Relaxed surfaces of MnCa5O6 (C2/m)

Miller indices refer to the conventional cell with roughly a = 5.8 Å, b = 10.1 Å, c = 5.8 Å, beta = 109.5°. A slab's termination, or an adsorbate's site, needn't be the most stable one. Unless it was free, the lattice is the bulk crystal's, which may come from another functional.

A (131) slab (50 Ca, 10 Mn and 60 O atoms), relaxed in r2SCAN:
120
Lattice="10.0399 0 0 -3.3326 13.3766 0 0 0 24.5737" pbc="T T F"
Ca 0.839 4.121 7.526
Ca 4.193 10.809 7.526
Ca 4.152 0.848 7.556
Ca 7.565 0.828 7.552
O 9.263 2.448 7.6
O 2.452 2.454 7.599
Ca 4.195 4.215 7.561
Ca 7.525 4.166 7.578
O -0.834 5.823 7.558
O 2.572 5.89 7.609
O 5.81 5.9 7.608
Ca 0.879 7.517 7.552
Ca 7.506 7.536 7.556
O 2.577 9.136 7.6
O 5.806 9.143 7.599
Ca -2.491 10.904 7.561
Ca 0.839 10.854 7.578
O 2.52 12.511 7.558
O -0.876 12.588 7.608
O 5.926 12.578 7.609
O 5.859 2.515 7.658
O -0.828 9.203 7.658
Mn 0.837 0.829 7.754
Mn 4.191 7.518 7.754
O 0.838 0.819 9.915
O 4.216 0.859 9.909
O 7.5 0.867 9.895
Ca 2.52 2.513 9.93
Mn 5.849 2.495 9.868
Ca 9.205 2.516 9.932
O 4.224 4.145 9.9
O 0.844 4.18 9.93
O 7.501 4.152 9.891
Ca 2.505 5.835 9.925
Ca 5.861 5.83 9.92
Ca -0.816 5.86 9.907
O 4.191 7.507 9.915
O 7.569 7.547 9.909
O 0.814 7.556 9.895
Mn -0.837 9.183 9.868
Ca 2.518 9.204 9.932
Ca 5.874 9.202 9.93
O -2.462 10.833 9.9
O 0.815 10.84 9.891
O 4.197 10.868 9.93
Ca -0.825 12.519 9.92
Ca 2.538 12.548 9.907
Ca 5.859 12.524 9.925
O 5.856 2.494 12.239
O -0.83 9.182 12.239
Ca 0.853 0.842 12.318
Ca 4.185 0.833 12.287
Ca 7.517 0.824 12.256
O 2.471 2.549 12.299
O 9.249 2.54 12.295
Mn 0.842 4.177 12.287
Ca 4.194 4.178 12.291
Ca 7.529 4.176 12.283
O -0.788 5.805 12.275
O 2.473 5.814 12.279
O 5.867 5.86 12.335
Ca 0.83 7.512 12.256
Ca 4.206 7.53 12.318
Ca 7.538 7.521 12.287
O 2.563 9.228 12.295
O 5.825 9.237 12.299
Ca -2.492 10.867 12.291
Ca 0.843 10.864 12.283
Mn 4.195 10.865 12.287
O -0.819 12.548 12.335
O 2.565 12.493 12.275
O 5.827 12.502 12.279
Ca 9.218 2.518 14.649
O 0.84 4.174 14.643
Ca -0.837 5.84 14.644
Ca 2.518 5.838 14.642
Ca 2.532 9.207 14.649
O 4.193 10.862 14.643
Ca 2.516 12.529 14.644
Ca 5.872 12.526 14.642
O 0.869 0.798 14.679
O 4.154 0.807 14.665
O 7.532 0.846 14.659
Ca 2.499 2.494 14.667
Ca 5.862 2.523 14.654
O 4.222 4.202 14.683
O 7.499 4.209 14.674
Mn 5.874 5.859 14.706
O 0.845 7.535 14.659
O 4.223 7.486 14.679
O 7.507 7.495 14.665
Ca -0.824 9.212 14.654
Ca 5.853 9.182 14.667
O -2.465 10.89 14.683
O 0.813 10.897 14.674
Mn -0.813 12.547 14.706
Mn 7.532 0.836 16.82
Mn 0.846 7.524 16.82
O 5.864 5.839 16.916
O -0.822 12.527 16.916
Ca 0.804 0.837 17.022
Ca 4.217 0.818 17.017
O 2.517 2.531 17.016
O 5.913 2.454 16.966
O 9.151 2.464 16.965
Ca 7.528 4.138 17.013
Ca 0.844 4.233 17.048
Ca 4.198 4.188 16.996
O -0.769 5.899 16.975
O 2.46 5.906 16.974
Ca 4.158 7.526 17.022
Ca 7.571 7.506 17.017
O -0.773 9.142 16.966
O 2.464 9.153 16.965
O 5.87 9.22 17.016
Ca 0.842 10.827 17.013
Ca -2.489 10.877 16.996
Ca 4.197 10.921 17.048
O 2.585 12.588 16.975
O 5.813 12.594 16.974

A (10-1) slab (50 Ca, 10 Mn and 60 O atoms), relaxed in r2SCAN:
120
Lattice="10.0442 0 0 0 13.3849 0 0 0 24.5881" pbc="T T F"
Ca 5.022 3.349 7.524
Ca 5.022 10.042 7.524
Ca 1.711 0.005 7.57
Ca 8.333 0.005 7.57
O 3.404 1.632 7.607
O 6.64 1.632 7.607
Ca 1.67 3.336 7.589
Ca 8.374 3.336 7.589
O 0 5.005 7.568
O 3.398 5.06 7.619
O 6.646 5.06 7.619
Ca 1.711 6.698 7.57
Ca 8.333 6.698 7.57
O 3.404 8.324 7.607
O 6.64 8.324 7.607
Ca 1.67 10.029 7.589
Ca 8.374 10.029 7.589
O 0 11.697 7.568
O 3.398 11.752 7.619
O 6.646 11.752 7.619
O 0 1.679 7.681
O 0 8.372 7.681
Mn 5.022 0.012 7.755
Mn 5.022 6.705 7.755
O 1.644 0.029 9.918
O 5.022 0.002 9.907
O 8.4 0.029 9.918
Mn 0 1.663 9.888
Ca 3.344 1.688 9.94
Ca 6.7 1.688 9.94
O 1.643 3.327 9.902
O 8.401 3.327 9.902
Ca 0 5.027 9.913
Ca 3.366 5.011 9.935
Ca 6.678 5.011 9.935
O 1.644 6.721 9.918
O 5.022 6.694 9.907
O 8.4 6.721 9.918
Mn 0 8.355 9.888
Ca 3.344 8.38 9.94
Ca 6.7 8.38 9.94
O 1.643 10.019 9.902
O 8.401 10.019 9.902
Ca 0 11.72 9.913
Ca 3.366 11.703 9.935
Ca 6.678 11.703 9.935
O 5.022 3.351 9.967
O 5.022 10.044 9.967
O 0 1.674 12.24
O 0 8.366 12.24
Ca 1.649 0.005 12.294
Ca 5.022 0.005 12.294
Ca 8.395 0.005 12.294
O 3.382 1.71 12.302
O 6.662 1.71 12.302
Ca 1.666 3.351 12.294
Mn 5.022 3.351 12.294
Ca 8.379 3.351 12.294
O 0 5.029 12.348
O 3.382 4.993 12.286
O 6.662 4.993 12.286
Ca 1.649 6.697 12.294
Ca 5.022 6.697 12.294
Ca 8.395 6.697 12.294
O 3.382 8.402 12.302
O 6.662 8.402 12.302
Ca 1.666 10.044 12.294
Mn 5.022 10.044 12.294
Ca 8.379 10.044 12.294
O 0 11.721 12.348
O 3.382 11.685 12.286
O 6.662 11.685 12.286
O 5.022 3.351 14.621
Ca 3.344 5.015 14.648
Ca 6.7 5.015 14.648
O 5.022 10.044 14.621
Ca 3.344 11.707 14.648
Ca 6.7 11.707 14.648
O 5.022 0.008 14.681
Ca 0 1.675 14.676
Ca 3.366 1.692 14.653
Ca 6.678 1.692 14.653
O 1.643 3.375 14.687
O 8.401 3.375 14.687
Mn 0 5.039 14.701
O 1.644 6.674 14.67
O 5.022 6.701 14.681
O 8.4 6.674 14.67
Ca 0 8.367 14.676
Ca 3.366 8.384 14.653
Ca 6.678 8.384 14.653
O 1.643 10.068 14.687
O 8.401 10.068 14.687
Mn 0 11.732 14.701
O 1.644 13.366 14.67
O 8.4 13.366 14.67
Mn 5.022 6.69 16.833
Mn 5.022 13.383 16.833
O 0 5.023 16.907
O 0 11.716 16.907
Ca 1.711 0.005 17.018
Ca 8.333 0.005 17.018
O 3.398 1.642 16.969
O 6.646 1.642 16.969
O 0 1.698 17.02
Ca 1.67 3.366 16.999
Ca 8.374 3.366 16.999
O 3.404 5.071 16.981
O 6.64 5.071 16.981
Ca 1.711 6.697 17.018
Ca 8.333 6.697 17.018
O 3.398 8.335 16.969
O 6.646 8.335 16.969
O 0 8.39 17.02
Ca 1.67 10.058 16.999
Ca 8.374 10.058 16.999
O 3.404 11.763 16.981
O 6.64 11.763 16.981
Ca 5.022 3.353 17.064
Ca 5.022 10.045 17.064
